Relaxed surfaces of SbAs3Te6 (Cm)

Miller indices refer to the conventional cell with roughly a = 14.6 Å, b = 4.1 Å, c = 10.0 Å, beta = 95.0°. A slab's termination, or an adsorbate's site, needn't be the most stable one. Unless it was free, the lattice is the bulk crystal's, which may come from another functional.

A (001) slab (6 As, 2 Sb and 12 Te atoms), relaxed in r2SCAN+rVV10 with the first 10 atoms held:
20
Lattice="4.0867 0 0 -2.0434 7.3488 0 0 0 33.3768" pbc="T T F"
Te 0 5.454 12.182
As 0 2.805 13.138
Te 0 0.263 14.581
Te 2.043 3.738 15.042
As 2.043 1.321 16.102
As 0 5.041 17.275
Te 0 2.564 18.238
Te 2.043 6.197 18.715
Sb 2.043 3.51 20.4
Te 2.043 0.82 21.546
As 0 6.257 7.424
Te 0 3.743 8.064
Te 2.043 7.294 8.891
Sb 2.043 4.47 10.245
Te 2.043 1.803 11.446
Te 0 4.448 22.331
As 0 1.86 23.283
Te 2.043 6.537 24.555
Te 2.043 2.632 25.216
As 2.043 0.181 26.047

A (20-1) slab (9 As, 3 Sb and 18 Te atoms), relaxed in r2SCAN+rVV10 with the first 20 atoms held:
30
Lattice="4.0867 0 0 2.0434 11.9556 0 0 0 35.8058" pbc="T T F"
Te 2.043 0.558 12.813
Sb 4.087 2.68 13.035
Te 2.043 5.015 13.38
Te 2.043 9.336 13.37
As 4.087 7.485 13.459
As 2.043 4.517 15.991
Te 4.087 7.101 16.071
Te 4.087 2.683 16.207
As 2.043 9.21 16.289
Te 4.087 11.193 16.377
Te 2.043 8.615 19.042
Sb 4.087 10.738 19.264
Te 4.087 1.116 19.61
Te 4.087 5.437 19.599
As 2.043 3.586 19.689
As 4.087 0.619 22.22
Te 2.043 3.203 22.3
Te 4.087 10.741 22.436
As 4.087 5.312 22.519
Te 2.043 7.294 22.606
Te 2.043 1.586 7.22
As 2.043 11.76 7.201
Te 2.043 11.054 9.679
As 2.043 1.147 10.11
Te 4.087 3.149 10.138
Te 4.087 4.684 25.272
Sb 2.043 6.826 25.482
Te 4.087 9.054 26.076
As 4.087 8.188 28.507
Te 2.043 6.407 28.56

A (113) slab (15 As, 5 Sb and 30 Te atoms), relaxed in r2SCAN+rVV10 with the first 18 atoms held:
50
Lattice="7.6276 0 0 2.3146 15.7696 0 0 0 26.6585" pbc="T T F"
As 3.797 3.395 11.177
Te 5.243 5.935 11.531
Te 1.348 4.843 11.845
As 2.915 7.112 11.927
As 7.046 8.611 12.201
Te 8.707 10.807 12.238
Te 4.66 9.738 12.512
Sb 6.118 12.441 13.066
Te 7.569 14.989 13.431
Te 3.527 13.73 13.481
As 2.702 0.378 13.708
Te 4.149 2.918 14.061
Te 7.881 1.827 14.375
As 1.82 4.096 14.458
As 5.951 5.594 14.731
Te 7.612 7.79 14.768
Te 3.565 6.721 15.043
Sb 5.024 9.425 15.597
Te 4.885 0.063 7.444
As 9.597 14.751 7.421
Te 1.177 1.099 7.592
Sb 6.379 2.682 8.097
Te 3.548 3.951 8.59
Te 7.738 5.33 8.56
As 5.32 6.344 8.916
Te 6.407 9.009 9.042
Te 2.467 7.907 9.466
As 8.195 11.665 9.733
As 4.167 10.008 9.837
Te 5.828 12.793 9.916
Te 2.204 13.87 9.982
Sb 7.204 15.419 10.467
Te 6.385 2.224 10.92
Te 2.287 0.99 11.034
Te 2.348 10.674 15.776
Te 6.472 11.942 15.949
As 3.92 13.163 16.263
As 4.696 2.628 16.726
Te 9.053 14.489 16.733
Te 5.275 15.559 16.716
As 0.694 1.068 16.935
Te 6.428 4.72 17.143
Te 2.418 3.504 17.564
Sb 3.546 6.442 17.912
Te 8.658 7.65 18.184
Te 5.223 8.828 18.351
As 2.42 10.146 18.407
Te 4.029 12.496 19.056
Te 7.895 11.494 19.277
As 9.333 13.688 19.288

A (102) slab (15 As, 5 Sb and 30 Te atoms), relaxed in r2SCAN+rVV10 with the first 33 atoms held:
50
Lattice="4.0867 0 0 0 32.0466 0 0 0 30.5835" pbc="T T F"
Te 0 23.11 11.735
As 0 7.165 11.788
As 0 20.295 11.805
Te 0 4.51 11.918
Sb 0 29.799 11.944
Te 0 26.885 12.181
Te 0 17.427 12.369
Te 2.043 7.806 13.52
Te 2.043 20.578 13.906
As 2.043 14.136 14.112
As 2.043 17.95 14.147
As 2.043 27.266 14.129
Te 2.043 30.082 14.06
Te 2.043 11.482 14.242
Sb 2.043 4.724 14.269
Te 2.043 1.81 14.506
Te 2.043 24.399 14.693
Te 0 14.778 15.844
Te 0 27.55 16.23
Te 0 5.007 16.384
As 0 21.108 16.436
As 0 2.191 16.453
As 0 24.921 16.471
Sb 0 11.695 16.593
Te 0 18.454 16.566
Te 0 8.782 16.83
Te 0 31.371 17.017
Te 2.043 21.749 18.168
Te 2.043 2.475 18.554
Te 2.043 11.979 18.708
As 2.043 9.163 18.777
As 2.043 31.893 18.795
Sb 2.043 18.667 18.917
Te 0 22.698 7.316
As 0 25.29 7.429
Te 2.043 25.852 9.121
Sb 2.043 22.753 9.593
Te 2.043 29.754 9.639
As 2.043 0.297 9.804
Te 2.043 19.857 9.884
Te 0 0.828 11.51
Te 2.043 6.28 19.163
Te 2.043 15.773 19.237
As 0 6.75 20.89
Te 0 9.334 20.87
Te 0 19.036 21.032
As 0 16.283 21.19
Te 0 13.352 21.59
Te 2.043 16.439 23.247
As 2.043 13.852 23.305

A (11-2) slab (12 As, 4 Sb and 24 Te atoms), relaxed in r2SCAN+rVV10 with the first 17 atoms held:
40
Lattice="7.6276 0 0 -3.1593 12.6708 0 0 0 27.2419" pbc="T T F"
As -1.465 9.678 11.177
Te 2.345 0.097 11.737
As 0.513 6.364 11.7
Sb 2.709 3.16 12.216
Te 0.864 9.218 12.332
Te 3.065 6.025 12.841
As 1.572 12.396 12.845
Te 4.596 9.472 13.439
Te 5.298 2.244 13.803
Te -0.977 6.007 14.101
As -2.559 12.041 14.327
As -0.582 8.727 14.849
Te 1.25 2.46 14.886
Sb 1.614 5.523 15.366
Te -0.231 11.582 15.481
As 3.637 2.088 15.995
Te 1.97 8.388 15.99
Te -0.979 4.616 7.302
Te 0.926 1.188 7.972
As -0.547 7.111 8.094
Te 0.168 10.315 8.429
As 1.086 3.73 8.707
Sb 3.498 0.646 9.146
Te 1.844 6.777 9.109
Te 4.089 3.512 9.804
As 2.138 9.718 9.95
Te 5.629 7.118 10.377
Te 3.092 12.429 10.72
Te -0.026 3.635 11.173
Te 3.536 11.961 16.492
Te 4.313 4.588 16.745
Te -1.94 8.328 17.118
As -0.115 1.826 17.171
As -1.253 11.281 17.939
Te 0.4 4.948 18.165
Sb 0.801 8.053 18.572
Te 1.875 1.258 18.71
As 2.882 4.765 19.054
Te 1.029 10.906 19.187
Te 3.459 7.224 19.69

A (203) slab (12 As, 4 Sb and 24 Te atoms), relaxed in r2SCAN+rVV10 with the first 24 atoms held:
40
Lattice="4.0867 0 0 -2.0434 25.1824 0 0 0 29.5721" pbc="T T F"
As 2.043 13.698 11.441
Te 2.043 16.508 11.632
Te 2.043 10.791 11.739
Te 0 1.104 11.996
Te 2.043 20.225 12.424
Sb 2.043 23.149 12.457
Te 0 4.698 13.055
As 0 7.353 13.17
As 0 11.147 13.557
Te 0 13.786 13.559
As 0 20.425 14.399
Te 0 23.235 14.59
Te 0 17.518 14.696
Te 2.043 7.832 14.954
Te 2.043 1.77 15.382
Sb 2.043 4.694 15.415
Te 2.043 11.425 16.013
As 2.043 14.08 16.128
As 2.043 17.874 16.515
Te 2.043 20.514 16.517
As 0 1.97 17.356
Te 0 4.78 17.547
Te 2.043 24.245 17.654
Te 0 14.559 17.911
Te 2.043 16.471 7.194
As 2.043 19.042 7.534
Te 0 19.445 9.269
Te 0 13.418 9.494
Sb 0 16.328 9.463
Te 0 23.169 10.141
As 2.043 0.575 10.308
Te 0 8.534 18.435
Sb 0 11.458 18.372
As 0 24.642 19.386
Te 2.043 2.04 19.465
As 2.043 8.877 20.419
Te 2.043 5.932 20.548
Te 2.043 11.64 20.508
As 0 6.268 22.304
Te 0 8.847 22.485

A (312) slab (15 As, 5 Sb and 30 Te atoms), relaxed in r2SCAN+rVV10 with the first 16 atoms held:
50
Lattice="9.5699 0 0 4.4626 12.2726 0 0 0 26.2293" pbc="T T F"
Te 5.089 5.545 11.125
As 7.39 11.669 11.187
Te 5.124 1.053 11.315
Te 8.055 7.631 12.323
As 10.176 9.39 12.445
Te 7.947 3.564 12.659
As 10.007 5.522 12.854
Te 12.44 11.59 13.011
Te 12.033 7.641 13.126
Sb 10.013 1.646 13.435
Te 2.471 3.775 13.716
As 4.772 9.9 13.778
Te 6.969 11.556 13.906
Te 5.437 5.861 14.915
As 7.559 7.62 15.037
Te 5.329 1.794 15.25
Te 13.186 11.282 7.322
Te 3.53 7.077 7.568
As 1.216 0.656 7.723
Te 3.807 2.899 7.858
Te 7.634 11.226 7.916
As 5.851 9.131 8.049
Sb 5.85 5.242 8.385
Te 7.819 7.411 8.588
As 5.743 1.287 8.672
Te 7.768 2.923 8.851
Te 10.61 9.368 9.754
As 12.682 11.14 9.943
Te 10.521 5.321 10.117
As 2.968 7.247 10.139
Te 0.913 1.09 10.388
Te 5.059 9.404 10.57
Sb 3.109 3.392 10.78
As 7.36 3.717 15.537
Te 9.862 9.853 15.71
Te 9.478 5.893 15.791
Sb 11.947 12.151 16.173
Te 9.471 2.016 16.316
As 11.839 8.12 16.275
Te 4.418 9.82 16.462
Te 2.838 4.044 17.591
As 4.878 5.761 17.571
Te 7.152 12.224 17.631
As 4.53 1.965 17.777
Te 7.171 7.989 18.234
Te 6.739 4.049 18.284
As 9.125 6.324 18.447
Sb 9.184 10.34 18.441
Te 6.907 0.054 18.896
Te 11.356 7.872 18.876

A (111) slab (9 As, 3 Sb and 18 Te atoms), relaxed in r2SCAN+rVV10 with the first 12 atoms held:
30
Lattice="7.6276 0 0 0.125 10.9732 0 0 0 24.7412" pbc="T T F"
As 5.951 6.183 10.328
As 1.82 4.727 10.776
Te 4.149 3.499 10.968
Te 0.253 2.676 11.75
As 2.702 1.082 11.826
Te 5.379 10.9 12.114
Te 1.338 9.806 12.74
Te 6.518 6.639 12.985
Sb 3.929 8.471 12.966
Te 2.47 5.817 13.721
As 4.857 4.673 13.965
As 0.725 3.217 14.413
Te 5.283 5.008 7.346
As 3.036 6.281 7.58
Te 1.381 4.286 8.206
As 4.195 2.747 8.399
Te 6.545 1.502 8.491
Te 2.34 0.352 9.307
Sb 5.298 10.084 9.372
Te 7.566 8.104 9.519
Te 3.491 7.327 10.026
Te 3.124 2.031 14.717
Te 6.806 1.222 15.348
As 1.345 10.407 15.338
Te 4.261 9.204 15.651
Te 7.657 8.205 16.15
Sb 2.509 6.816 16.434
Te 5.336 5.054 16.512
As 3.575 3.079 17.144
Te 1.282 4.21 17.397
